Relaxed structures: Pnma Sr2Ge(100) on R-3c Al2O3(01-12)

1 cell of Sr2Ge(100) on 2 of Al2O3(01-12), with [010] along [01-1-1]; the film is strained by −0.5% and −0.8% in the plane and +0.4% along its normal. The learned potential PET-MAD placed the film on the substrate, for up to three pairs of terminations. DFT then relaxed up to 6 Å on each side of the interface, with the rest of the substrate held and the rest of the film rigid, and the same atoms of each slab alone.

The interface (40 Al, 12 Ge, 60 O and 24 Sr atoms), relaxed in r2SCAN+rVV10:
136
Lattice="0 5.1145 0 -9.4981 0 0 0 0 56" pbc="T T F"
O -6.357 1.017 7.565
O -1.608 1.017 7.565
O -5.515 3.575 7.567
O -0.766 3.575 7.567
Al -4.884 0.123 7.974
Al -0.135 0.123 7.974
Al -6.988 2.68 7.974
Al -2.239 2.68 7.974
O -8.568 1.597 8.48
O -3.819 1.597 8.48
O -8.053 4.154 8.48
O -3.304 4.154 8.48
Al -7.141 0.474 9.255
Al -2.392 0.474 9.255
Al -9.48 3.032 9.256
Al -4.731 3.032 9.256
O -6.388 2.291 9.704
O -1.639 2.291 9.704
O -5.484 4.849 9.705
O -0.735 4.849 9.705
O -7.86 0.562 10.981
O -3.111 0.562 10.981
O -8.762 3.118 10.982
O -4.013 3.118 10.982
Al -7.122 2.348 11.367
Al -2.373 2.348 11.367
Al -4.75 4.905 11.368
Al -0.001 4.905 11.368
O -5.669 1.233 12.075
O -0.92 1.233 12.075
O -6.203 3.791 12.075
O -1.454 3.791 12.075
Al -7.124 0.119 12.783
Al -2.375 0.119 12.783
Al -4.749 2.676 12.783
Al 0 2.676 12.783
O -7.851 1.909 13.138
O -3.102 1.909 13.138
O -8.771 4.466 13.138
O -4.022 4.466 13.138
O -6.396 0.206 14.483
O -1.647 0.206 14.483
O -5.476 2.763 14.483
O -0.727 2.763 14.483
Al -7.124 1.996 14.839
Al -2.375 1.996 14.839
Al -4.749 4.553 14.839
Al 0 4.553 14.839
O -8.578 0.881 15.547
O -3.829 0.881 15.547
O -8.044 3.438 15.547
O -3.295 3.438 15.547
Al -4.749 2.323 16.255
Al 0 2.323 16.255
Al -7.124 4.881 16.255
Al -2.375 4.881 16.255
O -6.396 1.556 16.61
O -1.647 1.556 16.61
O -5.476 4.114 16.61
O -0.727 4.114 16.61
O -8.771 2.411 17.955
O -4.022 2.411 17.955
O -7.851 4.968 17.955
O -3.102 4.968 17.955
Al -7.124 1.643 18.311
Al -2.375 1.643 18.311
Al -4.749 4.201 18.311
Al 0 4.201 18.311
O -5.666 0.536 18.994
O -0.921 0.527 19.003
O -6.204 3.087 19.008
O -1.454 3.078 19.008
Al -9.488 1.962 19.72
Al -4.757 1.969 19.728
Al -7.122 4.536 19.722
Al -2.381 4.516 19.696
O -7.864 1.201 20.122
O -3.108 1.188 20.11
O -8.76 3.752 20.107
O -4.026 3.759 20.11
O -1.598 4.57 21.345
O -5.48 2.033 21.411
O -0.72 2.012 21.404
O -6.42 4.631 21.367
Al -2.368 1.261 21.805
Al -9.4 3.829 21.828
Al -4.873 3.864 21.797
Al -7.096 1.207 21.878
O -3.303 2.679 22.54
O -3.806 0.112 22.609
O -8.551 0.145 22.67
O -8.058 2.685 22.659
Al -2.276 4.119 22.954
Al -0.09 1.633 23.133
Al -4.809 1.692 23.16
O -1.573 0.674 23.519
O -5.54 3.338 23.509
O -0.796 3.298 23.532
O -6.254 0.74 23.594
Al -7.18 4.19 23.62
Sr -4.644 4.527 25.342
Sr -1.023 4.551 25.689
Ge -7.686 4.4 26.433
Ge -3.141 2.026 26.586
Sr -6.282 1.894 27.208
Sr -0.572 1.976 28.411
Sr -3.837 4.501 28.83
Sr -7.648 4.479 29.683
Ge -5.949 1.929 30.558
Ge -1.197 4.486 30.627
Sr -2.908 1.925 31.39
Sr -8.591 1.938 32.472
Sr -5.243 4.479 32.787
Sr -1.428 4.493 33.865
Ge -3.131 1.929 34.626
Ge -7.881 4.491 34.703
Sr -6.174 1.938 35.462
Sr -0.491 1.924 36.541
Sr -3.842 4.493 36.856
Sr -7.654 4.482 37.937
Ge -5.949 1.929 38.701
Ge -1.197 4.486 38.77
Sr -2.908 1.925 39.533
Sr -8.591 1.938 40.615
Sr -5.243 4.479 40.93
Sr -1.428 4.493 42.009
Ge -3.131 1.929 42.77
Ge -7.881 4.491 42.846
Sr -6.167 1.93 43.537
Sr -0.483 1.932 44.703
Sr -3.819 4.487 45.09
Sr -7.488 4.491 46.052
Ge -5.925 1.935 46.691
Ge -1.093 4.491 47.201
Sr -3.161 1.932 47.958
Sr -8.726 1.931 48.425

The strained slab of Pnma Sr2Ge(100) alone (12 Ge and 24 Sr atoms), relaxed in r2SCAN+rVV10:
36
Lattice="0 5.1145 0 -9.4981 0 0 0 0 38.4" pbc="T T F"
Sr -5.149 4.497 7.475
Sr -1.224 4.493 7.896
Ge -3.3 1.938 8.715
Ge -7.951 4.496 9.201
Sr -6.396 1.938 9.831
Sr -0.596 1.936 10.758
Sr -3.907 4.491 11.201
Sr -7.747 4.496 12.336
Ge -6.016 1.937 13.059
Ge -1.265 4.494 13.128
Sr -2.975 1.933 13.891
Sr -8.659 1.946 14.973
Sr -5.31 4.487 15.288
Sr -1.495 4.501 16.366
Ge -3.198 1.936 17.127
Ge -7.949 4.499 17.204
Sr -6.241 1.946 17.963
Sr -0.558 1.931 19.041
Sr -3.91 4.501 19.357
Sr -7.721 4.49 20.438
Ge -6.016 1.937 21.202
Ge -1.265 4.494 21.271
Sr -2.975 1.933 22.035
Sr -8.659 1.946 23.116
Sr -5.31 4.487 23.431
Sr -1.495 4.501 24.51
Ge -3.198 1.936 25.271
Ge -7.949 4.499 25.347
Sr -6.234 1.938 26.038
Sr -0.55 1.94 27.204
Sr -3.886 4.494 27.591
Sr -7.555 4.499 28.553
Ge -5.993 1.943 29.192
Ge -1.16 4.499 29.702
Sr -3.228 1.94 30.459
Sr -8.794 1.938 30.926
